Relaxed structures: Fm-3m TiN(100) on C2/c SrGa4O7(100)

6 cells of TiN(100) on 1 of SrGa4O7(100), with [011] along [001]; the film is strained by +2.6% and −4.7% in the plane and +0.5% along its normal. The learned potential PET-MAD placed the film on the substrate, for up to three pairs of terminations. DFT then relaxed up to 6 Å on each side of the interface, with the rest of the substrate held and the rest of the film rigid, and the same atoms of each slab alone.

The interface (24 Ga, 36 N, 42 O, 6 Sr and 36 Ti atoms), relaxed in r2SCAN+rVV10:
144
Lattice="5.7054 0 0 0 9.2136 0 0 0 44.8" pbc="T T F"
O 1.143 0.015 7.231
O 3.999 9.194 7.226
Sr 2.345 2.214 7.56
Sr 5.206 6.998 7.56
Ga 5.364 0.55 8.331
Ga 2.516 8.66 8.324
O 0.07 2.299 8.515
O 3.418 4.145 8.486
O 0.568 5.059 8.481
O 2.922 6.909 8.507
Ga 5.085 3.833 9.184
Ga 2.232 5.376 9.182
O 3.035 0.829 9.467
O 0.172 8.378 9.472
O 4.872 4.059 11.013
O 2.019 5.159 11.013
Ga 3.149 0.813 11.296
Ga 0.296 8.399 11.298
Ga 3.211 4.026 11.942
Ga 0.359 5.19 11.943
O 4.816 0.436 11.978
O 2.521 2.38 11.994
O 5.373 6.834 12.001
O 1.963 8.777 11.978
Sr 0.634 1.728 13.485
O 0.634 4.276 13.485
O 3.487 4.937 13.485
Sr 3.487 7.485 13.485
O 2.158 0.436 14.991
O 4.531 2.369 15.048
Ga 3.885 4.05 15.031
Ga 1.033 5.164 15.031
O 1.678 6.844 15.048
O 5.011 8.777 14.991
Ga 3.818 0.814 15.665
Ga 0.966 8.399 15.665
O 2.22 4.017 15.926
O 5.073 5.197 15.926
O 3.724 0.59 17.521
O 0.871 8.624 17.521
Ga 2.125 3.793 17.783
Ga 4.978 5.421 17.783
Ga 2.058 0.557 18.416
O 1.413 2.237 18.4
O 4.265 6.976 18.4
Ga 4.911 8.657 18.416
O 3.785 4.17 18.456
O 0.933 5.043 18.456
O 5.309 0.331 19.963
Sr 5.309 2.879 19.963
Sr 2.457 6.335 19.963
O 2.457 8.883 19.963
Ga 2.76 0.528 21.534
O 3.471 2.182 21.47
O 1.176 4.212 21.468
O 4.029 5.001 21.467
O 0.619 7.032 21.47
Ga 5.613 8.686 21.534
Ga 2.826 3.744 22.084
Ga 5.679 5.47 22.084
O 1.092 0.64 22.413
O 3.945 8.574 22.413
O 2.813 3.87 23.962
O 5.665 5.345 23.962
Ga 0.915 0.93 24.267
Ga 3.768 8.285 24.267
O 0.251 2.606 24.715
O 3.103 6.61 24.715
Ga 1.172 4.187 24.77
Ga 4.024 5.028 24.77
O 2.529 0.273 24.892
O 5.382 8.943 24.892
N 1.315 4.614 26.653
N 4.167 4.602 26.653
Ti 5.559 2.91 26.945
Ti 2.707 6.306 26.945
Ti 2.676 0.046 26.953
N 1.281 1.511 26.98
N 4.129 1.523 26.953
N 1.276 7.693 26.953
N 4.134 7.705 26.98
Ti 5.529 9.17 26.953
Ti 2.741 2.994 27.064
Ti 5.594 6.221 27.064
N 2.707 0.007 29.049
N 2.713 3.071 29.022
N 5.567 3.075 28.995
Ti 1.293 4.61 29.001
Ti 4.146 4.606 29.001
N 2.714 6.141 28.995
N 5.566 6.145 29.022
N 5.56 9.209 29.049
Ti 1.273 1.529 29.073
Ti 4.145 1.532 29.075
Ti 1.292 7.684 29.075
Ti 4.125 7.687 29.073
Ti 2.71 0.004 31.141
Ti 2.712 3.081 31.097
Ti 5.565 3.073 31.101
N 1.286 4.608 31.14
N 4.138 4.608 31.14
Ti 2.712 6.143 31.101
Ti 5.564 6.135 31.097
Ti 5.563 9.211 31.141
N 1.284 1.535 31.185
N 4.138 1.534 31.184
N 1.285 7.681 31.184
N 4.137 7.681 31.185
N 2.712 0.001 33.255
N 5.565 0.001 33.255
Ti 1.284 1.538 33.283
Ti 4.137 1.538 33.283
N 2.712 3.072 33.255
N 5.565 3.072 33.255
Ti 1.284 4.609 33.283
Ti 4.137 4.609 33.283
N 2.712 6.143 33.255
N 5.565 6.143 33.255
Ti 1.284 7.68 33.283
Ti 4.137 7.68 33.283
Ti 2.71 0 35.37
Ti 5.563 0 35.37
N 1.286 1.536 35.39
N 4.138 1.536 35.39
Ti 2.71 3.071 35.37
Ti 5.563 3.071 35.37
N 1.286 4.607 35.39
N 4.138 4.607 35.39
Ti 2.71 6.142 35.37
Ti 5.563 6.142 35.37
N 1.286 7.678 35.39
N 4.138 7.678 35.39
Ti 1.286 1.535 37.379
Ti 4.138 1.535 37.379
Ti 1.286 4.606 37.379
Ti 4.138 4.606 37.379
Ti 1.286 7.677 37.379
Ti 4.138 7.677 37.379
N 2.713 0.001 37.568
N 5.565 0.001 37.568
N 2.713 3.073 37.568
N 5.565 3.073 37.568
N 2.713 6.144 37.568
N 5.565 6.144 37.568

The strained slab of Fm-3m TiN(100) alone (36 N and 36 Ti atoms), relaxed in r2SCAN+rVV10:
72
Lattice="5.7054 0 0 0 9.2136 0 0 0 24" pbc="T T F"
N 1.294 1.538 6.658
N 4.146 1.538 6.658
N 1.294 4.609 6.658
N 4.146 4.609 6.658
N 1.294 7.68 6.658
N 4.147 7.68 6.658
Ti 2.72 0.003 6.836
Ti 5.573 0.002 6.836
Ti 2.72 3.074 6.836
Ti 5.573 3.073 6.836
Ti 2.72 6.145 6.836
Ti 5.573 6.144 6.836
N 2.72 0.002 8.814
N 5.573 0.002 8.814
Ti 1.294 1.538 8.848
Ti 4.147 1.538 8.849
N 2.72 3.073 8.814
N 5.573 3.073 8.814
Ti 1.294 4.609 8.849
Ti 4.147 4.609 8.849
N 2.72 6.145 8.814
N 5.573 6.145 8.814
Ti 1.294 7.68 8.849
Ti 4.147 7.68 8.849
Ti 2.721 0.003 10.906
Ti 5.573 0.002 10.906
Ti 2.721 3.074 10.906
Ti 5.573 3.073 10.906
Ti 2.721 6.145 10.906
Ti 5.573 6.144 10.906
N 1.294 1.538 10.97
N 4.147 1.538 10.97
N 1.294 4.609 10.97
N 4.147 4.609 10.97
N 1.294 7.68 10.97
N 4.147 7.68 10.97
N 2.721 0.002 13.047
N 5.574 0.002 13.047
N 2.721 3.073 13.047
N 5.574 3.073 13.047
N 2.721 6.144 13.047
N 5.574 6.144 13.047
Ti 1.294 1.539 13.075
Ti 4.146 1.539 13.075
Ti 1.294 4.61 13.075
Ti 4.146 4.61 13.075
Ti 1.294 7.681 13.075
Ti 4.146 7.681 13.075
Ti 2.72 0.001 15.163
Ti 5.572 0.001 15.163
N 1.295 1.537 15.182
N 4.148 1.537 15.182
Ti 2.72 3.072 15.163
Ti 5.572 3.072 15.163
N 1.295 4.608 15.182
N 4.148 4.608 15.182
Ti 2.72 6.144 15.163
Ti 5.572 6.144 15.163
N 1.295 7.679 15.182
N 4.148 7.679 15.182
Ti 1.295 1.536 17.171
Ti 4.147 1.536 17.171
Ti 1.295 4.607 17.171
Ti 4.147 4.607 17.171
Ti 1.295 7.679 17.171
Ti 4.147 7.679 17.171
N 2.722 0.003 17.361
N 5.575 0.003 17.361
N 2.722 3.074 17.361
N 5.575 3.074 17.361
N 2.722 6.145 17.361
N 5.575 6.145 17.361

The interface (24 Ga, 36 N, 42 O, 6 Sr and 36 Ti atoms), relaxed in r2SCAN+rVV10:
144
Lattice="5.7054 0 0 0 9.2136 0 0 0 44.8" pbc="T T F"
O 0.101 2.449 7.1
O 3.186 3.858 7.33
O 2.958 6.832 7.316
O 0.336 5.387 7.426
Ga 5.174 0.917 7.504
Ga 4.935 4.009 7.633
Ga 2.103 5.235 7.665
O 3.442 0.593 8.008
Ga 2.339 8.292 7.975
O 0.485 8.691 7.978
O 4.875 3.921 9.633
O 2.029 5.194 9.644
Ga 0.274 8.289 9.823
Ga 3.274 0.928 9.864
O 2.144 8.602 10.029
Ga 0.358 5.1 10.428
O 4.919 0.42 10.499
Ga 3.219 4.06 10.46
O 2.547 2.344 10.635
O 5.399 6.805 10.61
Sr 0.634 1.728 12.052
O 0.634 4.276 12.052
O 3.487 4.937 12.052
Sr 3.487 7.485 12.052
O 2.158 0.436 13.558
O 4.531 2.369 13.615
Ga 3.885 4.05 13.598
Ga 1.033 5.164 13.598
O 1.678 6.844 13.615
O 5.011 8.777 13.558
Ga 3.818 0.814 14.232
Ga 0.966 8.399 14.232
O 2.22 4.017 14.493
O 5.073 5.197 14.493
O 3.724 0.59 16.088
O 0.871 8.624 16.088
Ga 2.125 3.793 16.35
Ga 4.978 5.421 16.35
Ga 2.058 0.557 16.983
O 1.413 2.237 16.967
O 3.785 4.17 17.023
O 0.933 5.043 17.023
O 4.265 6.976 16.967
Ga 4.911 8.657 16.983
O 5.309 0.331 18.53
Sr 5.309 2.879 18.53
Sr 2.457 6.335 18.53
O 2.457 8.883 18.53
Ga 2.808 0.577 20.058
O 3.51 2.223 20.106
O 1.211 4.189 20.057
O 4.064 5.024 20.058
O 0.658 6.991 20.107
Ga 5.661 8.636 20.058
Ga 2.861 3.802 20.756
Ga 0.008 5.411 20.756
O 1.137 0.586 20.943
O 3.989 8.628 20.943
O 2.879 3.862 22.613
O 0.026 5.348 22.613
Ga 0.983 0.798 22.778
Ga 3.836 8.412 22.777
O 0.366 2.376 23.387
O 3.219 6.834 23.386
O 2.615 0.385 23.471
O 5.468 8.825 23.47
Ga 0.968 4.05 23.671
Ga 3.821 5.16 23.671
Sr 3.862 2.254 24.36
Sr 1.01 6.957 24.36
O 5.112 4.536 24.87
O 2.26 4.673 24.869
N 3.721 0.006 26.989
N 0.861 3.03 27.013
N 3.711 3.008 26.97
Ti 2.273 4.613 26.972
Ti 5.125 4.594 26.972
N 0.859 6.199 26.97
N 3.713 6.177 27.013
N 0.868 9.201 26.989
Ti 2.272 1.506 27.231
Ti 5.17 1.5 27.245
Ti 2.317 7.707 27.245
Ti 5.125 7.701 27.231
N 2.289 4.604 29.111
N 5.142 4.603 29.111
Ti 3.718 0.002 29.221
N 2.29 1.548 29.181
N 5.145 1.548 29.188
Ti 0.864 3.116 29.17
Ti 3.715 3.107 29.156
Ti 0.862 6.1 29.156
Ti 3.716 6.091 29.17
N 2.292 7.659 29.188
N 5.142 7.659 29.181
Ti 0.865 9.206 29.221
Ti 2.29 4.604 31.247
Ti 5.142 4.603 31.247
Ti 2.29 1.536 31.256
Ti 5.144 1.535 31.258
N 0.864 3.073 31.301
N 3.717 3.073 31.299
N 0.864 6.134 31.299
N 3.717 6.134 31.301
Ti 2.292 7.672 31.258
Ti 5.143 7.671 31.256
N 0.865 9.21 31.324
N 3.718 9.211 31.324
N 2.292 1.532 33.389
N 5.145 1.532 33.389
Ti 0.864 3.069 33.417
Ti 3.717 3.069 33.417
N 2.292 4.603 33.389
N 5.145 4.603 33.389
Ti 0.864 6.14 33.417
Ti 3.717 6.14 33.417
N 2.292 7.674 33.389
N 5.145 7.674 33.389
Ti 0.864 9.211 33.417
Ti 3.717 9.211 33.417
Ti 2.29 1.531 35.505
Ti 5.143 1.531 35.505
N 0.865 3.067 35.524
N 3.718 3.067 35.524
Ti 2.29 4.602 35.505
Ti 5.143 4.602 35.505
N 0.865 6.138 35.524
N 3.718 6.138 35.524
Ti 2.29 7.673 35.505
Ti 5.143 7.673 35.505
N 0.865 9.209 35.524
N 3.718 9.209 35.524
Ti 0.865 3.066 37.513
Ti 3.718 3.066 37.513
Ti 0.865 6.137 37.513
Ti 3.718 6.137 37.513
Ti 0.865 9.209 37.513
Ti 3.718 9.209 37.513
N 2.292 1.532 37.703
N 5.145 1.532 37.703
N 2.292 4.604 37.703
N 5.145 4.604 37.703
N 2.292 7.675 37.703
N 5.145 7.675 37.703

The interface (24 Ga, 36 N, 42 O, 6 Sr and 36 Ti atoms), relaxed in r2SCAN+rVV10:
144
Lattice="5.7054 0 0 0 9.2136 0 0 0 44.8" pbc="T T F"
O 3.527 9.06 6.527
Sr 4.581 6.844 6.941
O 3.481 4.676 7.438
O 5.555 2.338 7.494
Ga 4.614 0.867 7.635
O 0.439 5.246 7.69
Ga 2.163 8.857 7.836
Ga 4.971 3.895 8.154
Ga 2.101 5.417 8.337
O 2.631 7.177 8.319
O 0.29 8.779 8.289
O 3.082 0.997 8.753
O 4.805 3.959 10.063
O 1.937 4.927 10.114
Ga 0.311 8.374 10.248
Ga 3.169 0.825 10.566
O 5.331 6.785 10.806
Ga 0.287 5.108 10.974
O 1.915 8.768 11.036
O 4.846 0.33 11.054
Ga 3.206 3.977 11.051
O 2.66 2.317 11.424
Sr 0.634 1.728 12.565
O 0.634 4.276 12.565
O 3.487 4.937 12.565
Sr 3.487 7.485 12.565
O 2.158 0.436 14.071
O 4.531 2.369 14.128
Ga 3.885 4.05 14.111
Ga 1.033 5.164 14.111
O 1.678 6.844 14.128
O 5.011 8.777 14.071
Ga 3.818 0.814 14.745
Ga 0.966 8.399 14.745
O 2.22 4.017 15.006
O 5.073 5.197 15.006
O 3.724 0.59 16.601
O 0.871 8.624 16.601
Ga 2.125 3.793 16.863
Ga 4.978 5.421 16.863
Ga 2.058 0.557 17.496
O 1.413 2.237 17.48
O 3.785 4.17 17.536
O 0.933 5.043 17.536
O 4.265 6.976 17.48
Ga 4.911 8.657 17.496
O 5.309 0.331 19.043
Sr 5.309 2.879 19.043
Sr 2.457 6.335 19.043
O 2.457 8.883 19.043
O 3.403 2.253 20.433
O 1.151 4.266 20.479
Ga 2.695 0.585 20.584
O 0.612 7.079 20.608
Ga 5.58 8.742 20.656
O 3.944 5.149 21.128
Ga 2.696 3.67 21.243
Ga 0.095 5.508 21.304
O 1.064 0.707 21.52
O 3.905 8.745 21.508
O 2.686 3.847 23.1
O 0.026 5.311 23.205
Ga 3.842 5.291 23.165
Ga 0.83 0.886 23.436
Ga 3.683 8.569 23.372
O 3.168 6.823 23.715
O 5.37 8.771 23.92
O 0.151 2.462 23.952
Ga 1.104 3.932 24.141
O 2.334 0.207 24.195
Sr 1.089 7.151 24.858
O 1.649 4.904 25.538
Ti 1.748 4.975 27.446
N 0.322 6.606 27.529
N 0.334 0.428 27.574
N 3.186 0.43 27.603
N 0.317 3.48 27.617
N 3.189 3.484 27.6
N 3.178 6.594 27.567
Ti 1.758 1.959 27.742
Ti 4.612 1.955 27.734
Ti 4.595 5.043 27.73
Ti 1.773 8.138 27.808
Ti 4.603 8.135 27.756
N 1.755 1.972 29.721
N 4.608 1.979 29.718
Ti 0.339 3.522 29.749
Ti 3.169 3.522 29.749
N 1.753 5.035 29.683
N 4.607 5.036 29.707
Ti 0.34 6.548 29.736
Ti 3.167 6.543 29.744
N 1.756 8.106 29.748
N 4.609 8.101 29.724
Ti 0.324 0.44 29.77
Ti 3.189 0.442 29.775
Ti 1.755 1.97 31.815
Ti 4.608 1.965 31.822
Ti 1.753 5.038 31.838
Ti 4.607 5.041 31.806
Ti 1.754 8.105 31.817
Ti 4.607 8.107 31.821
N 0.329 0.431 31.88
N 3.181 0.431 31.883
N 0.329 3.506 31.872
N 3.18 3.505 31.872
N 0.329 6.57 31.868
N 3.18 6.57 31.87
Ti 0.328 0.432 33.982
Ti 3.181 0.432 33.982
N 1.756 1.966 33.954
N 4.608 1.966 33.954
Ti 0.328 3.503 33.982
Ti 3.181 3.503 33.982
N 1.756 5.038 33.954
N 4.608 5.038 33.954
Ti 0.328 6.574 33.982
Ti 3.181 6.574 33.982
N 1.756 8.109 33.954
N 4.608 8.109 33.954
N 0.329 0.43 36.089
N 3.182 0.43 36.089
Ti 1.754 1.966 36.07
Ti 4.606 1.966 36.07
N 0.329 3.501 36.089
N 3.182 3.501 36.089
Ti 1.754 5.037 36.07
Ti 4.606 5.037 36.07
N 0.329 6.572 36.089
N 3.182 6.572 36.089
Ti 1.754 8.108 36.07
Ti 4.606 8.108 36.07
Ti 0.329 0.429 38.078
Ti 3.182 0.429 38.078
Ti 0.329 3.501 38.078
Ti 3.182 3.501 38.078
Ti 0.329 6.572 38.078
Ti 3.182 6.572 38.078
N 1.756 1.967 38.268
N 4.609 1.967 38.268
N 1.756 5.038 38.268
N 4.609 5.038 38.268
N 1.756 8.109 38.268
N 4.609 8.109 38.268
